Relaxed structures from a DFT study of Hacac adsorbed on Al-terminated RuAl(100)

They can include metastable forms and reference structures, such as a clean host or a free molecule. Learned potentials proposed many of the starting structures, and made any amorphous part.

A slab (Al48C5H8O2Ru36), relaxed in rev-vdW-DF2 with the first 48 atoms held:
99
Lattice="10.7907 0 0 -4.1503 9.9606 0 0 0 27.5" pbc="T T F"
Al 0 0 6
Al 4.15 0.83 6
Al 8.3 1.66 6
Al 1.66 2.49 6
Al 5.81 3.32 6
Al -0.83 4.15 6
Al 3.32 4.98 6
Al 7.471 5.81 6
Al 0.83 6.64 6
Al 4.98 7.471 6
Al -1.66 8.3 6
Al 2.49 9.131 6
Ru 2.075 0.415 7.496
Ru 6.225 1.245 7.496
Ru -0.415 2.075 7.496
Ru 3.735 2.905 7.496
Ru 7.886 3.735 7.496
Ru 1.245 4.565 7.496
Ru 5.395 5.395 7.496
Ru -1.245 6.225 7.496
Ru 2.905 7.056 7.496
Ru 7.055 7.886 7.496
Ru 0.415 8.716 7.496
Ru 4.565 9.546 7.496
Al 0 0 8.993
Al 4.15 0.83 8.993
Al 8.3 1.66 8.993
Al 1.66 2.49 8.993
Al 5.81 3.32 8.993
Al -0.83 4.15 8.993
Al 3.32 4.98 8.993
Al 7.471 5.81 8.993
Al 0.83 6.64 8.993
Al 4.98 7.471 8.993
Al -1.66 8.3 8.993
Al 2.49 9.131 8.993
Ru 2.075 0.415 10.489
Ru 6.225 1.245 10.489
Ru -0.415 2.075 10.489
Ru 3.735 2.905 10.489
Ru 7.886 3.735 10.489
Ru 1.245 4.565 10.489
Ru 5.395 5.395 10.489
Ru -1.245 6.225 10.489
Ru 2.905 7.056 10.489
Ru 7.055 7.886 10.489
Ru 0.415 8.716 10.489
Ru 4.565 9.546 10.489
Al 4.158 0.834 11.98
Al 8.293 1.656 11.985
Al 1.685 2.496 11.98
Al 5.799 3.314 11.974
Al -0.832 4.169 11.978
Al 3.306 4.972 11.978
Al 7.471 5.818 11.974
Al 0.827 6.626 11.978
Al 4.983 7.481 11.973
Al -1.661 8.298 11.977
Al 2.493 9.139 11.973
Al 6.644 9.943 11.975
Ru -0.391 2.083 13.44
Ru 2.068 0.426 13.538
Ru 3.72 2.902 13.548
Ru 7.884 3.728 13.506
Ru 5.383 5.403 13.517
Ru -1.246 6.212 13.548
Ru 2.903 7.056 13.517
Ru 7.053 7.893 13.544
Ru 0.423 8.708 13.52
Ru 4.57 9.569 13.539
Ru 6.254 1.253 13.554
Ru 1.223 4.532 13.573
Al -0.016 0.048 14.842
Al 4.162 0.829 14.782
Al 5.814 3.327 14.787
Al 3.304 4.976 14.797
Al 7.465 5.792 14.785
Al 0.83 6.622 14.799
Al 4.975 7.49 14.794
Al -1.658 8.305 14.784
Al 2.503 9.136 14.8
Al 8.375 1.694 14.949
Al -0.877 4.099 14.892
Al 1.648 2.467 14.967
O -0.971 3.494 16.74
O 1.333 2.323 16.802
C 9.111 2.144 16.873
H -0.004 3.296 16.956
C 10.112 1.119 17.272
C 0.692 1.22 17.28
H -1.742 9.882 17.284
H 7.318 3.11 17.612
H 9.687 0.228 17.744
C 8.041 2.344 17.936
C 1.577 0.213 17.951
H 7.487 1.404 18.087
H -3.124 9.274 18.255
H 2.031 0.673 18.844
H 8.467 2.659 18.906

A slab (Al48C5H8O2Ru36), relaxed in rev-vdW-DF2 with the first 48 atoms held:
99
Lattice="10.7907 0 0 -4.1503 9.9606 0 0 0 27.5" pbc="T T F"
Al 0 0 6
Al 4.15 0.83 6
Al 8.3 1.66 6
Al 1.66 2.49 6
Al 5.81 3.32 6
Al -0.83 4.15 6
Al 3.32 4.98 6
Al 7.471 5.81 6
Al 0.83 6.64 6
Al 4.98 7.471 6
Al -1.66 8.3 6
Al 2.49 9.131 6
Ru 2.075 0.415 7.496
Ru 6.225 1.245 7.496
Ru -0.415 2.075 7.496
Ru 3.735 2.905 7.496
Ru 7.886 3.735 7.496
Ru 1.245 4.565 7.496
Ru 5.395 5.395 7.496
Ru -1.245 6.225 7.496
Ru 2.905 7.056 7.496
Ru 7.055 7.886 7.496
Ru 0.415 8.716 7.496
Ru 4.565 9.546 7.496
Al 0 0 8.993
Al 4.15 0.83 8.993
Al 8.3 1.66 8.993
Al 1.66 2.49 8.993
Al 5.81 3.32 8.993
Al -0.83 4.15 8.993
Al 3.32 4.98 8.993
Al 7.471 5.81 8.993
Al 0.83 6.64 8.993
Al 4.98 7.471 8.993
Al -1.66 8.3 8.993
Al 2.49 9.131 8.993
Ru 2.075 0.415 10.489
Ru 6.225 1.245 10.489
Ru -0.415 2.075 10.489
Ru 3.735 2.905 10.489
Ru 7.886 3.735 10.489
Ru 1.245 4.565 10.489
Ru 5.395 5.395 10.489
Ru -1.245 6.225 10.489
Ru 2.905 7.056 10.489
Ru 7.055 7.886 10.489
Ru 0.415 8.716 10.489
Ru 4.565 9.546 10.489
Al 4.15 0.831 11.975
Al 8.299 1.659 11.965
Al 1.661 2.506 11.975
Al 5.812 3.311 11.969
Al -0.819 4.154 11.97
Al 3.316 4.986 11.993
Al 7.472 5.812 11.972
Al 0.83 6.643 11.991
Al 4.968 7.467 11.977
Al -1.654 8.301 11.972
Al 2.492 9.116 11.991
Al 6.635 9.957 11.966
Ru 2.067 0.418 13.523
Ru 6.233 1.223 13.529
Ru -0.414 2.072 13.511
Ru 3.735 2.928 13.524
Ru 7.889 3.734 13.517
Ru 5.381 5.382 13.519
Ru -1.227 6.229 13.523
Ru 7.057 7.888 13.518
Ru 0.435 8.704 13.533
Ru 4.548 9.544 13.528
Ru 1.265 4.607 13.551
Ru 2.874 7.032 13.567
Al 4.148 0.838 14.769
Al 8.302 1.661 14.789
Al 1.662 2.518 14.779
Al 5.81 3.304 14.787
Al -0.81 4.153 14.764
Al 7.468 5.811 14.775
Al 4.964 7.459 14.766
Al -1.636 8.296 14.789
Al 6.623 9.957 14.791
Al 2.484 9.093 14.941
Al 3.328 4.979 15.055
Al 0.824 6.674 15.062
O 3.447 4.828 16.809
O 2.478 9.118 16.757
C 0.716 6.653 17.089
H -1.062 5.41 17.223
H 3.033 5.52 17.349
H 0.468 4.545 17.447
C -0.054 5.495 17.674
C 2.091 8.635 17.884
C 1.269 7.492 18.048
H -0.179 5.553 18.769
H 6.366 0.469 19.037
H 1.065 7.267 19.104
C 2.579 9.39 19.086
H 3.68 9.441 19.068
H 2.253 8.938 20.03
